Relaxed surfaces of NbMo2O6 (P42/mnm)

Miller indices refer to the conventional cell with roughly a = 4.9 Å, c = 8.6 Å. A slab's termination, or an adsorbate's site, needn't be the most stable one. Unless it was free, the lattice is the bulk crystal's, which may come from another functional.

A (110) slab with H added as an adsorbate (1 H, 24 Mo, 12 Nb and 72 O atoms, net moment 0.2 μB), relaxed in RPBE with the first 66 atoms held:
109
Lattice="7.0182 0 0 0 17.27 0 0 0 24.8696" pbc="T T F"
O 3.509 4.354 6.074
O 3.509 12.989 6.074
O 3.509 1.535 6.251
O 3.509 10.17 6.251
O 3.509 7.157 6.431
O 3.509 15.792 6.431
Nb 3.509 0.119 7.42
Nb 3.509 8.754 7.42
O 1.376 2.944 7.51
O 5.643 2.944 7.51
Mo 3.509 3.19 7.506
O 1.362 5.746 7.549
O 5.656 5.746 7.549
O 1.47 8.618 7.483
O 5.549 8.618 7.483
O 1.376 11.579 7.51
O 5.643 11.579 7.51
Mo 3.509 11.825 7.506
O 1.362 14.381 7.549
O 5.656 14.381 7.549
O 1.47 17.253 7.483
O 5.549 17.253 7.483
Mo 0 1.318 7.721
Mo 3.509 5.612 7.682
Mo 0 9.953 7.721
Mo 3.509 14.247 7.682
Mo 0 7.334 7.809
Mo 0 15.969 7.809
Nb 0 4.323 7.928
Nb 0 12.958 7.928
O 3.509 1.312 9.084
O 3.509 9.947 9.084
O 3.509 4.243 9.211
O 3.509 7.106 9.181
O 3.509 12.878 9.211
O 3.509 15.741 9.181
O 0 1.458 9.611
O 0 10.094 9.611
O 0 7.242 9.687
O 0 15.877 9.687
O 0 4.288 9.792
O 0 12.923 9.792
Nb 0 0.139 11.185
Mo 3.509 1.241 11.185
Mo 0 2.71 11.185
O 2.108 2.759 11.185
O 4.911 2.759 11.185
Nb 3.509 4.316 11.185
O 2.075 5.713 11.185
O 4.944 5.713 11.185
Mo 0 5.847 11.185
Mo 3.509 7.318 11.185
O 1.967 8.583 11.185
O 5.052 8.583 11.185
Nb 0 8.774 11.185
Mo 3.509 9.876 11.185
Mo 0 11.345 11.185
O 2.108 11.394 11.185
O 4.911 11.394 11.185
Nb 3.509 12.951 11.185
O 2.075 14.348 11.185
O 4.944 14.348 11.185
Mo 0 14.482 11.185
Mo 3.509 15.953 11.185
O 1.967 17.218 11.185
O 5.052 17.218 11.185
O 0.009 4.274 12.582
O 7.017 12.925 12.571
O 0.002 7.235 12.683
O 7.017 15.839 12.675
O 0.005 1.483 12.772
O 7.016 10.079 12.76
O 3.506 4.252 13.177
O 3.506 7.081 13.217
O 3.507 12.87 13.176
O 3.502 1.424 13.256
O 3.507 9.975 13.299
O 3.507 15.864 13.252
Nb 7.015 13.01 14.446
Nb 7.014 4.203 14.454
Mo 7.015 15.698 14.532
Mo 7.014 7.299 14.563
Mo 7.013 9.908 14.645
Mo 7.016 1.486 14.655
Mo 3.508 3.026 14.729
Mo 3.514 5.553 14.703
O 1.504 14.336 14.75
O 1.363 5.691 14.836
O 5.644 5.694 14.801
O 1.487 8.575 14.843
O 5.522 8.57 14.844
O 1.371 11.52 14.834
O 5.639 11.52 14.834
Mo 3.506 11.647 14.753
Mo 3.506 14.089 14.825
O 5.508 14.335 14.75
O 1.472 2.912 14.938
O 5.535 2.901 14.884
Nb 3.503 8.65 14.941
O 1.343 17.195 14.89
Nb 3.504 17.174 14.898
O 5.67 17.199 14.888
O 3.5 1.433 15.965
O 3.496 7.076 15.97
O 3.506 15.73 16.049
O 3.505 10.088 16.091
O 3.506 12.896 16.288
O 3.623 4.302 16.399
H 2.849 4.318 16.989

A (110) slab (24 Mo, 12 Nb and 72 O atoms, net moment 1.5 μB), relaxed in RPBE with the first 66 atoms held:
108
Lattice="7.0182 0 0 0 17.27 0 0 0 24.8696" pbc="T T F"
O 3.509 4.354 6.074
O 3.509 12.989 6.074
O 3.509 1.535 6.251
O 3.509 10.17 6.251
O 3.509 7.157 6.431
O 3.509 15.792 6.431
Nb 3.509 0.119 7.42
Nb 3.509 8.754 7.42
O 1.376 2.944 7.51
O 5.643 2.944 7.51
Mo 3.509 3.19 7.506
O 1.362 5.746 7.549
O 5.656 5.746 7.549
O 1.47 8.618 7.483
O 5.549 8.618 7.483
O 1.376 11.579 7.51
O 5.643 11.579 7.51
Mo 3.509 11.825 7.506
O 1.362 14.381 7.549
O 5.656 14.381 7.549
O 1.47 17.253 7.483
O 5.549 17.253 7.483
Mo 0 1.318 7.721
Mo 3.509 5.612 7.682
Mo 0 9.953 7.721
Mo 3.509 14.247 7.682
Mo 0 7.334 7.809
Mo 0 15.969 7.809
Nb 0 4.323 7.928
Nb 0 12.958 7.928
O 3.509 1.312 9.084
O 3.509 9.947 9.084
O 3.509 4.243 9.211
O 3.509 7.106 9.181
O 3.509 12.878 9.211
O 3.509 15.741 9.181
O 0 1.458 9.611
O 0 10.094 9.611
O 0 7.242 9.687
O 0 15.877 9.687
O 0 4.288 9.792
O 0 12.923 9.792
Nb 0 0.139 11.185
Mo 3.509 1.241 11.185
Mo 0 2.71 11.185
O 2.108 2.759 11.185
O 4.911 2.759 11.185
Nb 3.509 4.316 11.185
O 2.075 5.713 11.185
O 4.944 5.713 11.185
Mo 0 5.847 11.185
Mo 3.509 7.318 11.185
O 1.967 8.583 11.185
O 5.052 8.583 11.185
Nb 0 8.774 11.185
Mo 3.509 9.876 11.185
Mo 0 11.345 11.185
O 2.108 11.394 11.185
O 4.911 11.394 11.185
Nb 3.509 12.951 11.185
O 2.075 14.348 11.185
O 4.944 14.348 11.185
Mo 0 14.482 11.185
Mo 3.509 15.953 11.185
O 1.967 17.218 11.185
O 5.052 17.218 11.185
O 0 4.266 12.588
O 0 12.936 12.577
O 0 7.25 12.681
O 0 15.835 12.673
O 0 1.487 12.761
O 0 10.084 12.757
O 3.509 1.273 13.22
O 3.509 4.276 13.183
O 3.509 7.127 13.193
O 3.509 12.868 13.166
O 3.509 15.789 13.17
O 3.509 9.985 13.305
Nb 0 4.226 14.464
Nb 0 13.06 14.457
Mo 0 15.729 14.533
Mo 0 1.554 14.634
Mo 0 7.346 14.558
Mo 0 9.943 14.644
Mo 3.509 5.645 14.679
Mo 3.509 14.196 14.723
O 1.519 14.386 14.7
O 5.5 14.386 14.7
O 1.526 2.905 14.784
O 5.492 2.905 14.783
O 1.364 5.744 14.788
O 5.654 5.744 14.788
O 1.494 8.613 14.846
O 5.524 8.613 14.846
O 1.379 11.557 14.825
O 5.639 11.557 14.824
Mo 3.509 11.716 14.784
Nb 3.509 0.072 14.88
Mo 3.509 3.192 14.884
O 1.333 17.258 14.866
O 5.686 17.258 14.866
Nb 3.509 8.737 14.961
O 3.509 15.79 15.925
O 3.509 7.152 15.966
O 3.509 1.489 16.055
O 3.509 10.161 16.127
O 3.509 12.968 16.238
O 3.509 4.402 16.285
